Relaxed structures from a DFT study of SiH(NMe2)3 adsorbed on 4H-SiC(0001), with one OH on each top Si atom

They can include metastable forms and reference structures, such as a clean host or a free molecule. Learned potentials proposed many of the starting structures, and made any amorphous part.

A slab (C54H43N3O12Si49), relaxed in r2SCAN+rVV10 with the first 36 atoms held:
161
Lattice="10.6518 0 0 -5.3259 9.2248 0 0 0 32" pbc="T T F"
H 0 0 5
H 5.326 0 5
H 2.663 1.538 5
H 7.989 1.538 5
H 0 3.075 5
H 5.326 3.075 5
H -2.663 4.613 5
H 2.663 4.613 5
H 0 6.15 5
H 5.326 6.15 5
H -2.663 7.688 5
H 2.663 7.688 5
C 0 0 6.098
C 5.326 0 6.098
C 2.663 1.537 6.098
C 7.989 1.537 6.098
C 0 3.075 6.098
C 5.326 3.075 6.098
C -2.663 4.612 6.098
C 2.663 4.612 6.098
C 0 6.15 6.098
C 5.326 6.15 6.098
C -2.663 7.687 6.098
C 2.663 7.687 6.098
Si 3.551 0 6.729
Si 8.877 0 6.729
Si 0.888 1.537 6.729
Si 6.213 1.537 6.729
Si -1.775 3.075 6.729
Si 3.551 3.075 6.729
Si 0.888 4.612 6.729
Si 6.213 4.612 6.729
Si -1.775 6.15 6.729
Si 3.551 6.15 6.729
Si -4.438 7.687 6.729
Si 0.888 7.687 6.729
C 3.551 0.001 8.617
C 8.877 0.001 8.617
C 0.888 1.536 8.617
C 6.214 1.536 8.617
C -1.775 3.077 8.617
C 3.551 3.076 8.617
C 0.888 4.612 8.617
C 6.214 4.611 8.617
C -1.775 6.151 8.617
C 3.551 6.151 8.617
C -4.438 7.686 8.617
C 0.888 7.686 8.617
Si 2.663 1.539 9.246
Si 7.989 1.539 9.245
Si 0 3.074 9.246
Si 5.326 3.073 9.245
Si -2.663 4.614 9.246
Si 2.663 4.614 9.246
Si 0 6.149 9.246
Si 5.326 6.148 9.247
Si -2.663 7.689 9.247
Si 2.663 7.689 9.246
Si -5.325 9.223 9.246
Si 0 9.223 9.246
C 2.663 1.542 11.13
C 7.989 1.542 11.127
C 0 3.071 11.129
C 5.326 3.071 11.128
C -2.663 4.618 11.13
C 2.663 4.617 11.129
C 0 6.146 11.129
C 5.327 6.145 11.13
C -2.663 7.692 11.13
C 2.663 7.691 11.128
C 0 9.22 11.129
C 5.327 9.22 11.13
Si 1.776 0.006 11.767
Si 7.102 0.006 11.762
Si 4.439 1.531 11.762
Si 9.764 1.532 11.763
Si 1.776 3.081 11.764
Si 7.101 3.081 11.763
Si -0.887 4.607 11.763
Si 4.438 4.606 11.763
Si -3.55 6.157 11.767
Si 1.775 6.157 11.764
Si -0.888 7.681 11.765
Si 4.438 7.681 11.764
C 1.781 0.017 13.66
C 7.109 0.017 13.652
C 4.445 1.521 13.653
C 9.769 1.522 13.653
C 1.781 3.092 13.655
C 7.107 3.092 13.655
C -0.882 4.598 13.654
C 4.443 4.594 13.654
C -3.545 6.168 13.661
C 1.781 6.167 13.657
C -0.884 7.671 13.657
C 4.444 7.671 13.655
Si 2.677 1.557 14.263
Si 8.002 1.556 14.263
Si 0.011 3.057 14.261
Si 5.339 3.055 14.264
Si -2.649 4.631 14.264
Si 2.674 4.631 14.265
Si 0.012 6.132 14.266
Si 5.336 6.13 14.262
Si -2.652 7.708 14.276
Si 2.675 7.707 14.265
Si -5.315 9.207 14.264
Si 0.014 9.206 14.259
O 2.794 1.637 15.911
O 8.104 1.629 15.913
O 0.11 2.986 15.908
O 5.443 2.979 15.913
O -2.54 4.695 15.913
O 2.778 4.707 15.915
O 5.424 6.044 15.912
O 0.115 6.056 15.916
O -2.525 7.774 15.922
O 2.774 7.784 15.914
O -5.218 9.137 15.91
O 0.125 9.133 15.906
H 2.003 2.003 16.336
H 7.304 1.991 16.324
H -0.687 2.62 16.321
H 4.646 2.605 16.323
H 7.309 5.041 16.331
H 1.982 5.08 16.325
H -0.685 5.69 16.325
H 4.628 5.656 16.308
H 1.977 8.158 16.321
H -0.666 8.753 16.321
H 4.632 8.789 16.33
H -3.301 8.113 16.396
H 0.847 1.085 17.97
H 6.748 6.205 18.027
H 4.742 7.492 18.108
H 3.619 0.482 18.178
H 1.597 2.652 18.368
H -0.679 8.27 18.357
C 0.891 1.879 18.716
H -0.098 2.357 18.765
C -1.024 9.19 18.857
H 5.184 0.604 19.002
C -3.565 6.631 18.976
H -2.476 6.688 18.957
C 5.056 7.912 19.07
N -4.143 7.956 19.148
H 4.636 8.914 19.166
H 6.79 5.934 19.776
H 4.615 7.283 19.859
N 1.274 1.348 20.002
N -1.675 8.895 20.113
Si -3.377 9.024 20.274
H -0.481 7.225 20.644
H 2.17 3.114 20.76
C 1.4 2.373 21.018
C -0.822 8.192 21.045
H 0.452 2.91 21.148
H 0.073 8.783 21.279
H -3.62 8.694 21.708
H 1.668 1.929 21.979
H -1.355 8.001 21.977

A slab (C54H43N3O12Si49), relaxed in r2SCAN+rVV10 with the first 36 atoms held:
161
Lattice="10.6518 0 0 -5.3259 9.2248 0 0 0 32" pbc="T T F"
H 0 0 5
H 5.326 0 5
H 2.663 1.538 5
H 7.989 1.538 5
H 0 3.075 5
H 5.326 3.075 5
H -2.663 4.613 5
H 2.663 4.613 5
H 0 6.15 5
H 5.326 6.15 5
H -2.663 7.688 5
H 2.663 7.688 5
C 0 0 6.098
C 5.326 0 6.098
C 2.663 1.537 6.098
C 7.989 1.537 6.098
C 0 3.075 6.098
C 5.326 3.075 6.098
C -2.663 4.612 6.098
C 2.663 4.612 6.098
C 0 6.15 6.098
C 5.326 6.15 6.098
C -2.663 7.687 6.098
C 2.663 7.687 6.098
Si 3.551 0 6.729
Si 8.877 0 6.729
Si 0.888 1.537 6.729
Si 6.213 1.537 6.729
Si -1.775 3.075 6.729
Si 3.551 3.075 6.729
Si 0.888 4.612 6.729
Si 6.213 4.612 6.729
Si -1.775 6.15 6.729
Si 3.551 6.15 6.729
Si -4.438 7.687 6.729
Si 0.888 7.687 6.729
C 3.551 0.002 8.617
C 8.877 0.001 8.617
C 0.888 1.536 8.617
C 6.214 1.536 8.616
C -1.775 3.076 8.617
C 3.551 3.076 8.617
C 0.888 4.611 8.617
C 6.213 4.611 8.616
C -1.775 6.151 8.617
C 3.55 6.15 8.617
C -4.438 7.686 8.617
C 0.888 7.686 8.616
Si 2.663 1.539 9.248
Si 7.989 1.539 9.246
Si 0.001 3.073 9.247
Si 5.326 3.073 9.246
Si -2.663 4.614 9.245
Si 2.663 4.613 9.247
Si 0 6.148 9.245
Si 5.326 6.148 9.245
Si -2.663 7.69 9.246
Si 2.663 7.689 9.246
Si -5.325 9.223 9.247
Si 0 9.223 9.245
C 2.663 1.542 11.132
C 7.99 1.542 11.129
C 0.001 3.07 11.131
C 5.326 3.069 11.128
C -2.663 4.616 11.127
C 2.663 4.615 11.132
C 0 6.145 11.128
C 5.326 6.145 11.128
C -2.663 7.693 11.13
C 2.663 7.691 11.129
C 0.001 9.221 11.128
C 5.327 9.22 11.131
Si 1.776 0.008 11.769
Si 7.101 0.006 11.763
Si 4.438 1.531 11.765
Si 9.764 1.531 11.765
Si 1.775 3.08 11.771
Si 7.101 3.081 11.763
Si -0.888 4.606 11.762
Si 4.44 4.604 11.763
Si -3.55 6.156 11.761
Si 1.775 6.156 11.764
Si -0.887 7.682 11.761
Si 4.438 7.68 11.763
C 1.781 0.019 13.665
C 7.107 0.016 13.655
C 4.441 1.52 13.654
C 9.769 1.52 13.657
C 1.779 3.092 13.667
C 7.107 3.09 13.654
C -0.884 4.597 13.65
C 4.447 4.593 13.653
C -3.545 6.166 13.651
C 1.78 6.166 13.656
C -0.881 7.672 13.65
C 4.442 7.669 13.655
Si 2.675 1.56 14.287
Si 8.001 1.556 14.264
Si 0.007 3.058 14.27
Si 5.338 3.051 14.264
Si -2.651 4.631 14.261
Si 2.679 4.631 14.262
Si 0.009 6.13 14.259
Si 5.339 6.129 14.259
Si -2.648 7.704 14.257
Si 2.674 7.705 14.264
Si 0.012 9.206 14.263
Si 5.336 9.204 14.264
O 2.849 1.617 15.919
O 8.091 1.633 15.916
O 0.074 2.999 15.915
O 5.452 2.97 15.911
O -2.557 4.71 15.913
O 2.81 4.717 15.908
O 0.097 6.059 15.907
O 5.443 6.056 15.91
O -2.54 7.759 15.907
O 2.771 7.784 15.916
O -5.235 9.116 15.915
O 0.122 9.116 15.913
H 7.293 2.022 16.309
H -0.719 2.61 16.315
H 4.65 2.633 16.348
H 2.022 5.083 16.337
H 7.304 5.109 16.308
H -0.702 5.676 16.305
H 4.651 5.665 16.313
H -3.341 8.118 16.318
H 1.974 8.173 16.312
H -0.679 8.743 16.314
H 4.617 8.721 16.299
H 2.134 1.914 16.513
H 0.921 4.272 17.871
H 5.537 4.215 17.987
H -3.785 9.034 18.009
H 3.187 0.426 18.199
H -0.308 1.161 18.269
H 1.662 5.847 18.253
H 5.824 1.711 18.533
H 4.037 4.996 18.503
C 2.191 0.418 18.642
N 1.647 1.774 18.709
C 1.107 4.991 18.669
C 4.809 4.285 18.8
C 0.224 1.717 19.047
H 0.135 5.381 19.005
H -0.199 2.718 19.106
N 4.221 2.982 19.067
C 5.224 1.99 19.409
H -3.087 9.154 19.629
Si 2.611 2.86 19.674
H 5.328 4.69 19.683
H 4.759 1.081 19.795
N 1.818 4.368 19.761
H 0.04 1.212 20.008
H 5.912 2.362 20.182
H 2.748 6.116 20.52
C 2.112 5.281 20.846
H 2.691 2.308 21.064
H 1.187 5.709 21.254
H 2.626 4.761 21.656

A slab (C54H43N3O12Si49), relaxed in r2SCAN+rVV10 with the first 36 atoms held:
161
Lattice="10.6518 0 0 -5.3259 9.2248 0 0 0 32" pbc="T T F"
H 0 0 5
H 5.326 0 5
H 2.663 1.538 5
H 7.989 1.538 5
H 0 3.075 5
H 5.326 3.075 5
H -2.663 4.613 5
H 2.663 4.613 5
H 0 6.15 5
H 5.326 6.15 5
H -2.663 7.688 5
H 2.663 7.688 5
C 0 0 6.098
C 5.326 0 6.098
C 2.663 1.537 6.098
C 7.989 1.537 6.098
C 0 3.075 6.098
C 5.326 3.075 6.098
C -2.663 4.612 6.098
C 2.663 4.612 6.098
C 0 6.15 6.098
C 5.326 6.15 6.098
C -2.663 7.687 6.098
C 2.663 7.687 6.098
Si 3.551 0 6.729
Si 8.877 0 6.729
Si 0.888 1.537 6.729
Si 6.213 1.537 6.729
Si -1.775 3.075 6.729
Si 3.551 3.075 6.729
Si 0.888 4.612 6.729
Si 6.213 4.612 6.729
Si -1.775 6.15 6.729
Si 3.551 6.15 6.729
Si -4.438 7.687 6.729
Si 0.888 7.687 6.729
C 3.551 0.001 8.617
C 8.877 0.001 8.617
C 0.888 1.536 8.617
C 6.214 1.536 8.617
C -1.775 3.076 8.617
C 3.551 3.076 8.617
C 0.888 4.611 8.617
C 6.214 4.611 8.616
C -1.775 6.151 8.617
C 3.551 6.151 8.617
C -4.438 7.686 8.617
C 0.888 7.686 8.617
Si 2.663 1.539 9.246
Si 7.989 1.539 9.246
Si 0 3.073 9.246
Si 5.326 3.073 9.245
Si -2.663 4.614 9.246
Si 2.663 4.614 9.246
Si 0 6.148 9.246
Si 5.326 6.148 9.246
Si -2.663 7.689 9.246
Si 2.663 7.689 9.246
Si -5.326 9.223 9.247
Si 0.001 9.223 9.245
C 2.663 1.542 11.129
C 7.989 1.542 11.129
C 0 3.07 11.13
C 5.327 3.07 11.128
C -2.663 4.617 11.129
C 2.663 4.617 11.129
C 0 6.145 11.13
C 5.326 6.145 11.129
C -2.663 7.692 11.13
C 2.663 7.691 11.129
C 0.001 9.219 11.128
C 5.326 9.22 11.13
Si 1.775 0.007 11.766
Si 7.102 0.006 11.764
Si 4.439 1.53 11.761
Si 9.764 1.531 11.765
Si 1.775 3.081 11.765
Si 7.102 3.081 11.764
Si -0.888 4.606 11.764
Si 4.439 4.605 11.762
Si -3.55 6.156 11.764
Si 1.775 6.156 11.764
Si -0.888 7.681 11.764
Si 4.438 7.68 11.764
C 4.444 1.519 13.649
C 1.781 0.019 13.66
C 7.107 0.016 13.656
C 9.77 1.519 13.658
C 1.779 3.093 13.657
C 7.107 3.091 13.655
C -0.883 4.595 13.655
C 4.445 4.594 13.653
C -3.545 6.167 13.655
C 1.78 6.167 13.656
C -0.883 7.671 13.656
C 4.443 7.669 13.656
Si 2.676 1.562 14.265
Si 8.001 1.556 14.266
Si 0.011 3.055 14.267
Si 5.338 3.052 14.261
Si -2.651 4.631 14.266
Si 2.676 4.632 14.262
Si 0.01 6.13 14.263
Si 5.338 6.128 14.263
Si -2.652 7.707 14.265
Si 2.674 7.706 14.265
Si -5.315 9.204 14.266
Si 0.012 9.206 14.263
O 2.831 1.639 15.904
O 8.1 1.631 15.915
O 0.108 2.982 15.914
O 5.438 2.966 15.91
O -2.552 4.707 15.916
O 2.793 4.707 15.908
O 0.105 6.06 15.91
O 5.443 6.05 15.912
O -2.558 7.777 15.916
O 2.774 7.779 15.916
O -5.219 9.116 15.915
O 0.123 9.13 15.912
H 7.3 1.998 16.322
H -0.686 2.61 16.328
H 4.635 2.592 16.31
H 2.006 5.076 16.338
H 7.303 5.083 16.323
H -0.69 5.686 16.321
H 4.652 5.664 16.322
H -3.374 8.114 16.32
H 1.978 8.158 16.321
H 4.633 8.738 16.316
H -0.676 8.774 16.332
H 2.111 2.047 16.409
H 3.096 0.34 17.996
H 1.085 4.074 17.993
H 5.352 4.224 18.12
H 0.75 0.933 18.179
H 1.378 5.802 18.307
H 3.89 5.163 18.475
H 4.33 1.374 18.72
C 0.972 4.869 18.731
C 3.339 0.943 18.874
C 4.779 4.71 18.922
H -0.104 5.036 18.887
N 2.348 1.999 19.041
C 1.001 1.445 19.115
H 0.271 2.24 19.276
H 5.399 5.518 19.333
H 3.387 0.266 19.743
H 0.892 0.717 19.934
H 6.137 2.572 19.959
N 4.391 3.779 19.96
N 1.627 4.512 19.966
Si 2.772 3.258 20.159
C 5.512 3.171 20.64
H 2.027 6.481 20.643
C 1.543 5.55 20.973
H 6.159 3.934 21.09
H 0.497 5.784 21.206
H 5.161 2.513 21.437
H 2.714 2.772 21.57
H 2.029 5.228 21.896

A slab (C54H43N3O12Si49), relaxed in r2SCAN+rVV10 with the first 36 atoms held:
161
Lattice="10.6518 0 0 -5.3259 9.2248 0 0 0 32" pbc="T T F"
H 0 0 5
H 5.326 0 5
H 2.663 1.538 5
H 7.989 1.538 5
H 0 3.075 5
H 5.326 3.075 5
H -2.663 4.613 5
H 2.663 4.613 5
H 0 6.15 5
H 5.326 6.15 5
H -2.663 7.688 5
H 2.663 7.688 5
C 0 0 6.098
C 5.326 0 6.098
C 2.663 1.537 6.098
C 7.989 1.537 6.098
C 0 3.075 6.098
C 5.326 3.075 6.098
C -2.663 4.612 6.098
C 2.663 4.612 6.098
C 0 6.15 6.098
C 5.326 6.15 6.098
C -2.663 7.687 6.098
C 2.663 7.687 6.098
Si 3.551 0 6.729
Si 8.877 0 6.729
Si 0.888 1.537 6.729
Si 6.213 1.537 6.729
Si -1.775 3.075 6.729
Si 3.551 3.075 6.729
Si 0.888 4.612 6.729
Si 6.213 4.612 6.729
Si -1.775 6.15 6.729
Si 3.551 6.15 6.729
Si -4.438 7.687 6.729
Si 0.888 7.687 6.729
C 3.551 0.001 8.617
C 8.877 0.001 8.617
C 0.888 1.536 8.617
C 6.214 1.536 8.617
C -1.775 3.076 8.617
C 3.551 3.076 8.617
C 0.888 4.611 8.617
C 6.214 4.611 8.617
C -1.775 6.151 8.617
C 3.551 6.151 8.617
C -4.438 7.686 8.617
C 0.888 7.686 8.617
Si 2.663 1.539 9.246
Si 7.989 1.539 9.246
Si 0 3.073 9.246
Si 5.326 3.073 9.246
Si -2.663 4.614 9.246
Si 2.663 4.614 9.246
Si 0 6.148 9.246
Si 5.326 6.148 9.246
Si -2.663 7.689 9.246
Si 2.663 7.689 9.245
Si -5.326 9.223 9.247
Si 0 9.223 9.245
C 2.663 1.542 11.13
C 7.989 1.542 11.13
C 0 3.07 11.13
C 5.326 3.07 11.129
C -2.663 4.617 11.13
C 2.663 4.616 11.129
C 0 6.145 11.129
C 5.326 6.145 11.129
C -2.663 7.692 11.129
C 2.663 7.691 11.128
C 0 9.22 11.128
C 5.326 9.22 11.131
Si 1.776 0.007 11.765
Si 7.101 0.005 11.762
Si 4.438 1.531 11.764
Si 9.765 1.532 11.767
Si 1.775 3.081 11.766
Si 7.101 3.081 11.764
Si -0.887 4.605 11.764
Si 4.438 4.606 11.764
Si -3.551 6.156 11.764
Si 1.776 6.156 11.762
Si -0.888 7.681 11.762
Si 4.438 7.68 11.763
C 1.782 0.017 13.657
C 7.106 0.015 13.652
C 4.443 1.52 13.656
C 9.77 1.521 13.661
C 1.779 3.091 13.658
C 7.107 3.092 13.656
C -0.881 4.596 13.656
C 4.443 4.595 13.656
C -3.545 6.167 13.657
C 1.782 6.166 13.653
C -0.883 7.672 13.653
C 4.443 7.669 13.654
Si 2.675 1.558 14.267
Si 7.999 1.554 14.264
Si 0.011 3.056 14.273
Si 5.338 3.055 14.264
Si -2.649 4.632 14.263
Si 2.674 4.632 14.265
Si 0.013 6.133 14.258
Si 5.338 6.129 14.266
Si -2.65 7.707 14.265
Si 2.675 7.706 14.262
Si -5.314 9.203 14.262
Si 0.012 9.205 14.263
O 2.777 1.639 15.917
O 8.091 1.616 15.91
O 0.135 2.993 15.919
O 5.437 2.979 15.913
O -2.534 4.71 15.91
O 2.777 4.71 15.914
O 0.121 6.073 15.905
O 5.439 6.051 15.915
O -2.541 7.784 15.914
O 2.779 7.777 15.912
O -5.209 9.109 15.91
O 0.117 9.133 15.913
H 7.27 1.924 16.325
H 1.99 2.034 16.325
H 4.636 2.615 16.322
H 7.313 5.048 16.334
H 1.98 5.085 16.323
H -0.678 5.719 16.325
H 4.641 5.679 16.324
H -3.341 8.143 16.328
H 1.98 8.139 16.326
H 4.651 8.72 16.315
H -0.68 8.764 16.325
H -0.653 2.676 16.388
H 0.573 1.154 17.98
H 7.661 3.083 18.042
H 8.886 0.308 18.08
H 0.638 4.83 18.302
H -1.132 4.884 18.283
H 6.647 4.452 18.526
H 6.072 2.802 18.789
C 6.97 3.437 18.806
C -0.25 5.122 18.885
C 0.453 1.607 18.969
H 1.025 2.536 18.994
H -0.212 6.211 19.018
C 8.89 0.669 19.114
N -0.953 1.871 19.234
H 7.859 0.877 19.4
H 0.892 0.913 19.703
H 3.938 9.081 19.755
N 7.608 3.418 20.102
N -0.316 4.439 20.157
Si -1.38 3.108 20.361
H 1.764 4.447 20.57
H 6.56 5.057 20.942
C 0.802 4.729 21.025
C 6.79 4.001 21.145
H 5.837 3.466 21.238
H 0.851 5.801 21.253
H -1.233 2.748 21.799
H 0.701 4.187 21.965
H 7.302 3.946 22.106

The free adsorbate (C6H19N3Si), relaxed in r2SCAN+rVV10:
29
C6H19N3Si
Si -0.132 -0.064 0.671
H -0.336 -0.271 2.133
C 2.43 -0.939 1.36
N 1.565 -0.206 0.465
C 2.191 0.144 -0.79
H 2.757 -1.899 0.931
H 1.914 -1.148 2.298
H 3.334 -0.361 1.592
H 1.503 0.722 -1.41
H 2.498 -0.742 -1.366
H 3.088 0.754 -0.625
C -1.175 1.905 -1.025
N -0.798 1.471 0.301
C -0.669 2.565 1.239
H -1.226 1.052 -1.702
H -0.457 2.629 -1.439
H -2.159 2.394 -1.014
H 0.107 3.281 0.934
H -0.407 2.189 2.229
H -1.613 3.118 1.327
C -0.322 -2.41 -0.804
N -0.938 -1.179 -0.359
C -2.379 -1.191 -0.507
H 0.758 -2.367 -0.662
H -0.519 -2.582 -1.87
H -0.704 -3.284 -0.256
H -2.839 -2.022 0.045
H -2.806 -0.259 -0.136
H -2.664 -1.301 -1.562
